Relaxed structures from a DFT study of As on Si's site next to As on Si's site in Si (Fd-3m)

They can include metastable forms and reference structures, such as a clean host or a free molecule. Learned potentials proposed many of the starting structures, and made any amorphous part.

A periodic cell (As2Si254, charge +2), relaxed in HSE06:
256
Lattice="-10.8781 10.8781 10.8781 10.8781 -10.8781 10.8781 10.8781 10.8781 -10.8781" pbc="T T T"
Si 10.856 8.175 -8.149
Si 14.94 6.789 -6.777
Si 12.228 9.502 -6.777
Si 9.513 12.238 -6.798
Si 5.44 5.439 -5.439
Si 10.877 5.438 -5.434
Si 8.156 8.161 -5.438
Si 5.437 10.878 -5.438
Si 9.516 4.077 -4.077
Si 14.954 4.078 -4.077
Si 6.798 6.798 -4.079
Si 12.232 6.793 -4.069
Si 4.079 9.517 -4.08
Si 9.517 9.515 -4.077
Si 6.8 12.235 -4.081
Si 4.088 14.954 -4.082
Si 5.448 2.727 -2.726
Si 10.88 2.721 -2.721
Si 16.318 2.719 -2.719
Si 2.721 5.444 -2.721
Si 8.16 5.441 -2.721
Si 13.599 5.437 -2.715
Si 5.44 8.16 -2.721
Si 10.876 8.16 -2.715
Si 2.719 10.874 -2.721
Si 8.158 10.879 -2.719
Si 5.438 13.592 -2.72
Si 4.062 1.382 -1.369
Si 9.524 1.359 -1.359
Si 14.956 1.361 -1.361
Si 6.798 4.085 -1.359
Si 12.237 4.078 -1.358
Si 4.079 6.803 -1.361
Si 9.517 6.798 -1.358
Si 6.8 9.517 -1.361
Si 4.081 12.23 -1.362
Si 1.359 14.94 -1.36
Si 10.886 0.002 -0.002
Si 16.313 0.001 0
Si 21.734 0.01 0.017
Si 2.719 2.741 0
Si 8.161 2.722 -0.009
Si 13.599 2.72 0
Si -0.002 5.444 0.001
Si 5.441 5.447 -0.002
Si 10.877 5.438 -0.001
Si 2.719 8.16 -0.001
Si 8.159 8.159 0
Si -0.001 10.874 -0.001
Si 5.44 10.874 0
Si 2.718 13.583 -0.001
Si 5.448 16.295 0.017
As 2.683 19 -0.037
Si 1.35 1.382 1.343
Si 9.533 -1.359 1.361
Si 14.956 -1.36 1.36
Si 20.374 -1.36 1.36
As 4.116 -1.323 1.396
Si 6.812 1.373 1.384
Si 12.241 1.361 1.36
Si 17.672 1.361 1.358
Si 4.08 4.094 1.361
Si 9.518 4.079 1.363
Si 14.957 4.079 1.358
Si 1.358 6.803 1.359
Si 6.8 6.802 1.36
Si 12.236 6.797 1.359
Si -1.36 9.517 1.36
Si 4.079 9.517 1.36
Si 9.518 9.518 1.358
Si 1.358 12.23 1.362
Si 6.8 12.233 1.358
Si 4.079 14.935 1.36
Si -1.363 14.954 1.368
Si 1.308 17.625 1.416
Si 10.886 -2.722 2.721
Si 16.313 -2.719 2.721
Si 8.176 0 2.719
Si 13.598 0.001 2.721
Si 19.026 0.005 2.725
Si -0.007 2.727 2.729
Si 5.439 2.737 2.719
Si 10.88 2.719 2.717
Si 16.315 2.721 2.72
Si -2.72 5.44 2.72
Si 2.717 5.447 2.721
Si 8.158 5.441 2.717
Si 13.597 5.438 2.716
Si -0.001 8.16 2.721
Si 5.44 8.159 2.721
Si 10.877 8.158 2.716
Si -2.718 10.878 2.717
Si 2.72 10.874 2.721
Si 8.16 10.876 2.72
Si 0 13.592 2.719
Si 5.444 13.587 2.725
Si 2.736 16.295 2.729
Si 2.663 0.052 2.772
Si 9.524 -4.079 4.079
Si 14.956 -4.081 4.08
Si 12.242 -1.359 4.08
Si 17.672 -1.361 4.081
Si 6.812 -1.335 4.093
Si 4.104 1.373 4.093
Si 9.525 1.365 4.084
Si 14.958 1.361 4.081
Si -4.078 4.078 4.077
Si 1.36 4.085 4.079
Si 6.804 4.086 4.084
Si 12.24 4.079 4.077
Si -1.36 6.798 4.078
Si 4.08 6.802 4.08
Si 9.518 6.801 4.077
Si 1.358 9.517 4.08
Si 6.8 9.519 4.08
Si -1.362 12.235 4.08
Si 4.078 12.233 4.081
Si 1.35 14.95 4.086
Si -4.082 14.956 4.08
Si 6.799 14.952 4.08
Si -1.367 17.667 4.086
Si 5.448 -5.446 5.446
Si 10.88 -5.44 5.44
Si 8.161 -2.728 5.442
Si 13.599 -2.72 5.439
Si -0.007 0.009 5.446
Si 10.88 -0.002 5.439
Si -2.722 2.721 5.441
Si 2.711 2.722 5.442
Si 8.158 2.719 5.439
Si 13.594 2.72 5.439
Si -0.001 5.441 5.441
Si 5.437 5.441 5.439
Si 10.873 5.434 5.432
Si -2.719 8.161 5.436
Si 2.719 8.16 5.439
Si 8.159 8.155 5.439
Si 13.596 8.157 5.424
Si 0 10.879 5.439
Si 5.439 10.876 5.44
Si -2.718 13.599 5.436
Si 2.722 13.595 5.44
Si 2.719 -2.72 5.461
Si 5.439 0 5.456
Si 9.516 -6.796 6.797
Si 14.954 -6.796 6.798
Si 6.798 -4.079 6.804
Si 12.237 -4.077 6.797
Si 4.08 -1.359 6.813
Si 9.518 -1.357 6.798
Si 1.36 1.36 6.804
Si 6.804 1.365 6.806
Si 12.24 1.357 6.799
Si -1.357 4.077 6.797
Si 4.082 4.079 6.798
Si 9.518 4.079 6.799
Si -4.073 6.789 6.791
Si 1.362 6.798 6.798
Si 6.796 6.801 6.799
Si 12.238 6.799 6.781
Si -1.358 9.515 6.798
Si 4.078 9.518 6.798
Si 9.515 9.527 6.796
Si -4.079 12.238 6.794
Si 1.359 12.237 6.799
Si 6.796 12.239 6.797
Si 13.573 5.425 8.145
Si 10.864 8.134 8.145
Si -5.43 8.175 8.136
Si 10.877 -8.154 8.158
Si 8.16 -5.44 8.161
Si 5.441 -2.722 8.166
Si 10.877 -2.721 8.157
Si 2.717 0.002 8.166
Si 8.158 -0.002 8.161
Si -0.001 2.721 8.161
Si 5.437 2.719 8.161
Si 10.873 2.712 8.153
Si -2.715 5.438 8.158
Si 2.718 5.438 8.157
Si 8.151 5.434 8.153
Si 0.005 8.16 8.157
Si 5.435 8.158 8.158
Si -2.713 10.887 8.152
Si 2.721 10.879 8.157
Si 8.153 10.877 8.159
Si 6.798 -6.799 9.517
Si 12.233 -6.789 9.513
Si 4.079 -4.081 9.522
Si 9.517 -4.077 9.518
Si 1.358 -1.36 9.522
Si 6.8 -1.359 9.522
Si 12.236 -1.361 9.517
Si -1.36 1.359 9.517
Si 4.08 1.361 9.522
Si 9.518 1.357 9.52
Si -4.073 4.072 9.509
Si 1.362 4.078 9.518
Si 6.796 4.079 9.52
Si -6.743 6.746 9.466
Si -1.35 6.793 9.513
Si 4.078 6.797 9.517
Si 9.501 6.799 9.518
Si -4.057 9.501 9.509
Si 1.363 9.518 9.517
Si 6.791 9.52 9.516
Si -5.387 10.93 10.822
Si 8.156 -8.158 10.881
Si 5.44 -5.44 10.879
Si 2.719 -2.72 10.879
Si 8.159 -2.72 10.879
Si -0.001 0.001 10.879
Si 5.44 0.001 10.879
Si -2.719 2.717 10.881
Si 2.719 2.72 10.879
Si 8.159 2.72 10.875
Si 0.005 5.437 10.879
Si 5.435 5.438 10.877
Si 10.864 5.425 10.854
Si -2.698 8.158 10.878
Si 2.721 8.158 10.878
Si 8.144 8.157 10.877
Si 9.517 -6.796 12.235
Si 6.8 -4.081 12.236
Si 4.08 -1.359 12.236
Si 1.358 1.361 12.236
Si 6.8 1.361 12.239
Si -1.357 4.078 12.235
Si 4.078 4.079 12.238
Si -4.057 6.789 12.221
Si 1.363 6.797 12.237
Si 6.791 6.797 12.24
Si 5.44 -2.719 13.594
Si 2.72 0.001 13.594
Si 0 2.719 13.598
Si 5.439 2.721 13.595
Si -2.712 5.432 13.607
Si 2.721 5.438 13.599
Si 8.153 5.439 13.597
Si -5.387 8.102 13.65
Si 4.081 -4.081 14.95
Si 1.358 -1.358 14.95
Si 6.8 -1.361 14.952
Si -1.361 1.361 14.955
Si 4.078 1.361 14.952
Si 1.359 4.079 14.957
Si 5.438 -5.439 16.311
Si 0 -0.001 16.311
Si 5.444 0.005 16.307
Si -2.718 2.717 16.319
Si 2.722 2.72 16.314
Si 4.079 -1.36 17.655
Si 1.35 1.366 17.669
Si 2.736 0.01 19.014
Si 1.307 -1.304 20.344
Si -1.367 1.366 20.387

A periodic cell (As2Si254, charge +1, net moment 1 μB), relaxed in r2SCAN:
256
Lattice="-10.8885 10.8885 10.8885 10.8885 -10.8885 10.8885 10.8885 10.8885 -10.8885" pbc="T T T"
Si 9.523 9.534 -9.517
Si 9.523 12.239 -6.812
Si 6.805 14.964 -6.803
As 12.144 9.422 -6.7
Si 16.325 5.446 -5.437
Si 13.611 8.09 -5.369
Si 8.141 8.156 -5.434
Si 10.811 10.89 -5.368
Si 8.167 13.604 -5.437
Si 5.444 16.327 -5.441
Si 14.966 4.078 -4.079
Si 6.788 6.795 -4.073
Si 6.799 12.245 -4.079
Si 4.08 14.971 -4.078
Si 12.219 6.762 -4.04
Si 9.483 9.498 -4.04
Si 16.33 2.718 -2.718
Si 8.162 5.441 -2.719
Si 13.609 5.419 -2.697
Si 5.435 8.167 -2.717
Si 10.878 8.156 -2.698
Si 2.717 10.887 -2.718
Si 8.141 10.887 -2.697
Si 5.44 13.609 -2.718
Si 2.718 16.333 -2.716
Si 14.968 1.357 -1.358
Si 6.802 4.081 -1.359
Si 17.69 4.081 -1.359
Si 4.075 6.808 -1.36
Si 14.966 6.801 -1.356
Si 4.079 12.247 -1.358
Si 9.522 12.245 -1.356
Si 1.358 14.973 -1.354
Si 6.802 14.969 -1.359
Si 12.244 4.066 -1.344
Si 9.517 6.795 -1.345
Si 6.787 9.522 -1.344
Si 12.243 9.522 -1.349
Si 10.888 -0.005 0.003
Si 16.328 -0.004 0.003
Si 8.175 2.726 -0.004
Si 13.609 2.711 0.011
Si 19.051 2.718 0.004
Si 2.743 2.757 -0.035
Si -0.002 5.444 0.001
Si 10.888 5.439 0.009
Si 16.33 5.44 0.004
Si 5.447 5.453 -0.004
Si 2.716 8.167 0.003
Si 8.16 8.167 0.008
Si 13.609 8.162 0.007
Si 5.432 10.887 0.011
Si 10.883 10.888 0.007
Si 2.717 13.607 0.003
Si 8.162 13.609 0.004
Si -0.008 16.334 0.007
Si 5.44 16.329 0.004
Si 2.711 19.061 0
Si 0.005 21.767 0
Si 1.351 1.431 1.291
Si 6.822 1.365 1.358
Si 12.246 1.353 1.369
Si 17.686 1.36 1.362
Si -1.362 4.077 1.36
Si 4.086 4.1 1.357
Si 9.529 4.082 1.368
Si 14.968 4.08 1.364
Si 1.355 6.807 1.362
Si 6.803 6.808 1.368
Si 12.248 6.802 1.367
Si 4.074 9.525 1.369
Si 9.524 9.526 1.367
Si 1.356 12.245 1.363
Si 6.801 12.247 1.364
Si -1.366 14.967 1.366
Si 4.081 14.965 1.362
Si 1.367 17.69 1.372
As 2.819 0.097 2.625
Si 5.444 -2.716 2.732
Si 8.173 0 2.722
Si 13.607 -0.005 2.727
Si 19.039 -0.005 2.727
Si 0.005 2.722 2.732
Si 10.888 2.719 2.727
Si 16.328 2.719 2.726
Si 5.479 2.758 2.7
Si -2.722 5.438 2.726
Si 13.608 5.44 2.726
Si 2.721 5.452 2.722
Si 8.175 5.455 2.723
Si -0.006 8.166 2.724
Si 5.44 8.167 2.727
Si 10.888 8.167 2.725
Si 2.716 10.886 2.727
Si 8.162 10.887 2.726
Si -0.005 13.604 2.723
Si 5.44 13.607 2.726
Si 2.716 16.318 2.727
Si -0.077 18.979 2.721
Si 9.525 -4.087 4.085
Si 14.965 -4.086 4.084
Si 6.814 -1.361 4.083
Si 12.246 -1.363 4.085
Si 17.681 -1.367 4.089
Si 4.153 1.431 4.092
Si 9.528 1.36 4.088
Si 14.966 1.359 4.087
Si 1.36 4.093 4.083
Si 6.822 4.101 4.089
Si 12.247 4.081 4.087
Si -1.365 6.804 4.085
Si 4.081 6.807 4.089
Si 9.531 6.81 4.088
Si 14.971 6.8 4.086
Si -4.086 9.523 4.084
Si 1.358 9.525 4.085
Si 6.802 9.526 4.087
Si 12.247 9.525 4.086
Si -1.365 12.244 4.084
Si 4.081 12.245 4.087
Si 9.521 12.25 4.086
Si 1.355 14.959 4.089
Si 6.797 14.972 4.085
Si -1.405 17.651 4.113
Si 4.072 17.69 4.076
Si 10.885 -5.447 5.446
Si 8.167 -2.726 5.448
Si 13.606 -2.722 5.444
Si 5.443 -0.01 5.438
Si 10.887 -0.002 5.449
Si 16.325 -0.001 5.449
Si 2.711 2.722 5.438
Si 8.165 2.721 5.446
Si 13.607 2.721 5.45
Si -0.005 5.446 5.448
Si 5.442 5.444 5.446
Si 10.885 5.441 5.447
Si -2.726 8.164 5.446
Si 2.719 8.166 5.449
Si 8.163 8.164 5.447
Si 13.608 8.162 5.445
Si 0 10.885 5.444
Si 5.443 10.885 5.45
Si 10.883 10.886 5.445
Si -2.728 13.602 5.444
Si 2.72 13.604 5.449
Si 8.16 13.611 5.447
Si -0.011 16.308 5.454
Si 9.522 -6.807 6.807
Si 6.802 -4.085 6.806
Si 12.244 -4.079 6.801
Si 4.072 -1.355 6.809
Si 9.525 -1.362 6.808
Si 14.965 -1.362 6.808
Si 1.367 1.35 6.809
Si 6.799 1.362 6.805
Si 12.246 1.361 6.811
Si -1.363 4.081 6.806
Si 4.083 4.077 6.805
Si 9.525 4.081 6.81
Si -4.086 6.801 6.807
Si 1.359 6.804 6.809
Si 6.803 6.804 6.81
Si 12.247 6.802 6.807
Si -1.358 9.523 6.801
Si 4.082 9.525 6.811
Si 9.523 9.526 6.807
Si -4.086 12.243 6.803
Si 1.359 12.244 6.808
Si 6.804 12.247 6.811
Si -1.372 14.956 6.815
Si 10.886 -8.168 8.167
Si 8.163 -5.447 8.169
Si 13.609 -5.434 8.156
Si 5.437 -2.729 8.165
Si 10.885 -2.724 8.169
Si 2.716 -0.005 8.181
Si 8.16 -0.004 8.166
Si -0.008 2.715 8.165
Si 5.44 2.718 8.17
Si 10.884 2.722 8.172
Si -2.726 5.441 8.169
Si 2.718 5.438 8.166
Si 8.163 5.441 8.169
Si -5.447 8.165 8.167
Si -0.003 8.164 8.169
Si 5.444 8.163 8.172
Si 10.884 8.162 8.165
Si -2.713 10.888 8.156
Si 2.72 10.884 8.17
Si 8.166 10.885 8.172
Si -5.441 13.614 8.157
Si 0 13.602 8.171
Si 9.527 -9.527 9.534
Si 12.243 -6.788 9.51
Si 9.522 -4.085 9.529
Si 6.797 -1.363 9.526
Si 12.244 -1.362 9.53
Si 4.081 1.36 9.534
Si 9.521 1.359 9.528
Si 1.358 4.075 9.526
Si 6.802 4.081 9.53
Si -6.805 6.805 9.533
Si -1.364 6.801 9.529
Si 4.08 6.8 9.528
Si 9.525 6.804 9.53
Si -4.066 9.522 9.51
Si 1.359 9.523 9.53
Si 6.805 9.525 9.535
Si -1.36 12.243 9.529
Si -6.803 12.253 9.51
Si 8.16 -2.726 10.888
Si 5.44 -0.004 10.892
Si 10.882 -0.003 10.889
Si 2.717 2.719 10.892
Si 8.162 2.718 10.89
Si -0.004 5.438 10.888
Si 5.44 5.44 10.89
Si -2.723 8.165 10.89
Si 2.718 8.161 10.889
Si 8.167 8.159 10.895
Si -5.41 10.911 10.853
Si 9.521 -1.364 12.249
Si -4.09 6.805 12.248
Si 1.358 6.8 12.249
Si -6.736 9.517 12.179
Si 6.804 -4.089 12.252
Si 4.081 -1.365 12.254
Si 1.356 1.36 12.254
Si 6.801 1.358 12.252
Si -1.367 4.082 12.252
Si 4.079 4.08 12.252
Si 6.799 6.801 12.254
Si -1.36 9.522 12.251
Si 4.077 9.524 12.251
Si 5.443 -2.728 13.614
Si 2.716 -0.005 13.613
Si 8.162 -0.004 13.612
Si -0.006 2.721 13.614
Si 5.432 2.711 13.612
Si -2.729 5.445 13.614
Si 2.717 5.44 13.612
Si 8.141 5.42 13.612
Si -0.002 8.161 13.613
Si 5.436 8.162 13.611
Si 4.075 1.353 14.974
Si 1.356 4.081 14.973
Si 6.787 4.066 14.976
Si 5.44 -0.005 16.332
Si 2.716 2.719 16.332
Si 5.435 5.439 16.332
Si 4.081 -1.366 17.692
Si 1.355 1.36 17.692
Si 4.075 4.082 17.691
Si 2.721 0 19.047
Si 1.36 -1.361 20.406

A periodic cell (As2Si254, charge +1, net moment 1 μB), relaxed in HSE06:
256
Lattice="-10.8781 10.8781 10.8781 10.8781 -10.8781 10.8781 10.8781 10.8781 -10.8781" pbc="T T T"
Si 10.876 10.869 -10.87
Si 10.876 8.166 -8.167
Si 6.798 9.517 -6.799
Si 9.518 12.236 -6.8
Si 5.439 5.436 -5.437
Si 10.879 5.44 -5.439
Si 8.162 8.159 -5.443
Si 5.439 10.877 -5.44
Si 4.078 4.075 -4.075
Si 9.518 4.079 -4.08
Si 14.957 4.084 -4.083
Si 6.801 6.798 -4.082
Si 12.236 6.797 -4.075
Si 4.081 9.517 -4.08
Si 9.522 9.518 -4.083
Si 6.8 12.237 -4.08
Si 5.443 2.715 -2.716
Si 10.879 2.721 -2.721
Si 16.318 2.722 -2.722
Si 2.721 5.44 -2.72
Si 8.159 5.44 -2.721
Si 13.599 5.439 -2.719
Si 5.442 8.159 -2.722
Si 10.878 8.16 -2.718
Si 2.721 10.875 -2.72
Si 8.161 10.879 -2.722
Si 5.437 13.595 -2.722
Si 4.07 1.361 -1.352
Si 9.52 1.361 -1.358
Si 14.957 1.362 -1.363
Si 6.8 4.081 -1.358
Si 12.238 4.08 -1.36
Si 4.08 6.801 -1.362
Si 9.518 6.799 -1.36
Si 1.364 9.518 -1.356
Si 6.801 9.518 -1.363
Si 4.081 12.234 -1.362
Si 4.083 17.604 -1.432
As 2.623 18.94 -0.098
Si 10.882 0.002 -0.003
Si 16.315 0.002 -0.001
Si 5.511 0.072 -0.005
Si 2.722 2.731 0.002
Si 8.18 2.74 -0.002
Si 13.599 2.72 -0.002
Si 0 5.44 0.001
Si 5.441 5.443 -0.003
Si 10.886 5.447 -0.002
Si 2.721 8.158 0.001
Si 8.159 8.16 -0.001
Si 0 10.875 0.001
Si 5.441 10.876 -0.001
Si 2.716 13.588 -0.003
Si 5.43 16.315 0.008
Si 9.528 -1.357 1.362
Si 1.368 1.361 1.351
Si 6.837 1.398 1.386
Si 12.241 1.36 1.358
Si 17.676 1.36 1.358
Si -1.356 4.075 1.359
Si 4.082 4.089 1.362
Si 9.532 4.093 1.361
Si 14.959 4.079 1.358
Si 1.358 6.801 1.36
Si 6.799 6.802 1.358
Si 12.242 6.803 1.359
Si -1.361 9.517 1.361
Si 4.078 9.519 1.358
Si 9.517 9.52 1.358
Si 1.358 12.234 1.362
Si 6.799 12.237 1.358
Si 4.076 14.945 1.357
Si 1.289 17.606 1.363
As 4.179 -1.261 1.459
Si 10.882 -2.722 2.721
Si 16.315 -2.721 2.721
Si 8.178 0.006 2.726
Si 13.598 -0.004 2.715
Si 19.032 0.001 2.721
Si 0.003 2.715 2.724
Si 5.445 2.74 2.726
Si 10.883 2.721 2.716
Si 16.317 2.719 2.719
Si -2.717 5.436 2.72
Si 2.717 5.443 2.721
Si 8.16 5.444 2.716
Si 13.599 5.439 2.716
Si -0.002 8.159 2.722
Si 5.435 8.159 2.715
Si 10.878 8.16 2.716
Si -2.72 10.877 2.719
Si 2.718 10.876 2.721
Si 8.158 10.878 2.719
Si -0.002 13.595 2.718
Si 5.44 13.593 2.721
Si 2.727 16.315 2.711
Si 5.511 -2.725 2.792
Si 2.715 0.072 2.792
Si 4.07 -4.071 4.082
Si 9.52 -4.078 4.081
Si 14.957 -4.082 4.082
Si 1.368 -1.369 4.081
Si 12.241 -1.362 4.079
Si 6.837 -1.334 4.118
Si 4.105 1.398 4.118
Si 9.53 1.366 4.086
Si 14.959 1.351 4.071
Si -4.078 4.078 4.078
Si 1.362 4.081 4.081
Si 6.805 4.092 4.086
Si 12.241 4.077 4.074
Si -1.362 6.798 4.082
Si 4.077 6.802 4.079
Si 9.516 6.803 4.074
Si -4.079 9.516 4.078
Si 1.357 9.518 4.081
Si 6.791 9.52 4.071
Si -1.361 12.237 4.081
Si 4.077 12.237 4.079
Si -4.081 14.956 4.081
Si 1.355 14.961 4.076
Si -1.357 17.673 4.076
Si 5.443 -5.436 5.435
Si 10.879 -5.441 5.44
Si 13.599 -2.721 5.44
Si 0.004 0.004 5.436
Si 10.883 -0.004 5.441
Si -2.72 2.72 5.439
Si 8.159 2.72 5.439
Si 13.596 2.705 5.425
Si -0.002 5.44 5.44
Si 5.435 5.444 5.441
Si 10.871 5.432 5.426
Si 16.316 5.437 5.436
Si -2.724 8.159 5.442
Si 2.718 8.16 5.44
Si 8.144 8.157 5.425
Si 13.595 8.156 5.429
Si -0.003 10.878 5.441
Si 5.438 10.878 5.439
Si 10.876 10.876 5.437
Si -2.72 13.598 5.439
Si 2.72 13.601 5.435
Si 2.722 -2.717 5.451
Si 8.18 -2.721 5.46
Si 5.445 0.006 5.459
Si 2.718 2.74 5.46
Si 9.518 -6.799 6.798
Si 6.801 -4.078 6.801
Si 12.238 -4.08 6.799
Si 4.082 -1.357 6.809
Si 9.532 -1.358 6.813
Si 1.361 1.362 6.801
Si 6.805 1.366 6.811
Si 12.241 1.354 6.797
Si -1.36 4.079 6.798
Si 4.081 4.093 6.813
Si 9.517 4.078 6.798
Si 14.959 4.058 6.777
Si -4.083 6.795 6.802
Si 1.359 6.799 6.799
Si 6.793 6.803 6.797
Si 12.231 6.792 6.778
Si -1.363 9.518 6.803
Si 4.078 9.52 6.798
Si 9.497 9.52 6.777
Si -4.081 12.236 6.798
Si 1.359 12.241 6.796
Si 6.797 12.239 6.798
Si 13.571 5.4 8.119
Si 10.839 8.132 8.119
Si 10.879 -8.158 8.16
Si 8.16 -5.441 8.16
Si 5.441 -2.722 8.163
Si 10.886 -2.722 8.167
Si 2.717 0.002 8.163
Si 8.16 -0.004 8.164
Si -0.002 2.721 8.16
Si 5.435 2.721 8.164
Si 10.871 2.707 8.151
Si -2.719 5.441 8.159
Si 2.717 5.447 8.167
Si 8.146 5.432 8.151
Si -5.448 8.166 8.156
Si 0.001 8.16 8.158
Si 5.436 8.16 8.159
Si -8.151 10.869 8.156
Si -2.723 10.882 8.162
Si 2.719 10.881 8.156
Si 8.156 10.876 8.157
Si 12.165 9.522 9.446
Si 6.802 -6.802 9.518
Si 12.237 -6.795 9.517
Si 4.08 -4.081 9.52
Si 9.519 -4.08 9.519
Si 1.358 -1.359 9.52
Si 6.799 -1.362 9.521
Si -1.363 1.363 9.518
Si 4.077 1.36 9.521
Si 9.516 1.354 9.522
Si -4.083 4.083 9.514
Si 1.359 4.08 9.519
Si 6.793 4.077 9.522
Si 12.231 4.059 9.512
Si -1.356 6.798 9.517
Si 4.078 6.803 9.522
Si 9.497 6.792 9.512
Si -4.078 9.51 9.526
Si 1.362 9.519 9.516
Si 6.794 9.521 9.517
Si 8.162 -8.163 10.879
Si 5.442 -5.442 10.878
Si 2.721 -2.718 10.878
Si 8.159 -2.721 10.879
Si -0.003 0.003 10.878
Si 5.435 -0.004 10.878
Si -2.724 2.723 10.879
Si 2.718 2.72 10.879
Si 8.145 2.706 10.876
Si 0 5.439 10.88
Si 5.436 5.439 10.879
Si 10.839 5.4 10.852
Si -2.708 8.161 10.88
Si 2.719 8.16 10.879
Si 8.148 8.156 10.875
Si 6.801 -4.082 12.237
Si 4.078 -1.361 12.238
Si 1.357 1.362 12.238
Si 6.791 1.352 12.24
Si -1.364 4.083 12.237
Si 4.078 4.079 12.239
Si 9.497 4.058 12.239
Si -4.078 6.807 12.229
Si 1.361 6.797 12.239
Si 6.794 6.797 12.24
Si 4.079 9.517 12.236
Si 9.506 9.516 12.235
Si 5.441 -2.721 13.595
Si 2.718 0.002 13.595
Si -0.003 2.722 13.598
Si 5.438 2.719 13.598
Si -2.724 5.442 13.602
Si 2.719 5.437 13.6
Si 8.156 5.437 13.596
Si 4.082 -4.081 14.953
Si 1.358 -1.357 14.953
Si -1.361 1.361 14.956
Si 4.077 1.36 14.956
Si -4.081 4.079 14.956
Si 1.359 4.077 14.96
Si 5.44 0.001 16.313
Si -2.719 2.72 16.317
Si 2.72 2.715 16.32
Si 4.077 -1.363 17.665
Si 1.356 1.356 17.68
Si -1.356 1.356 20.392
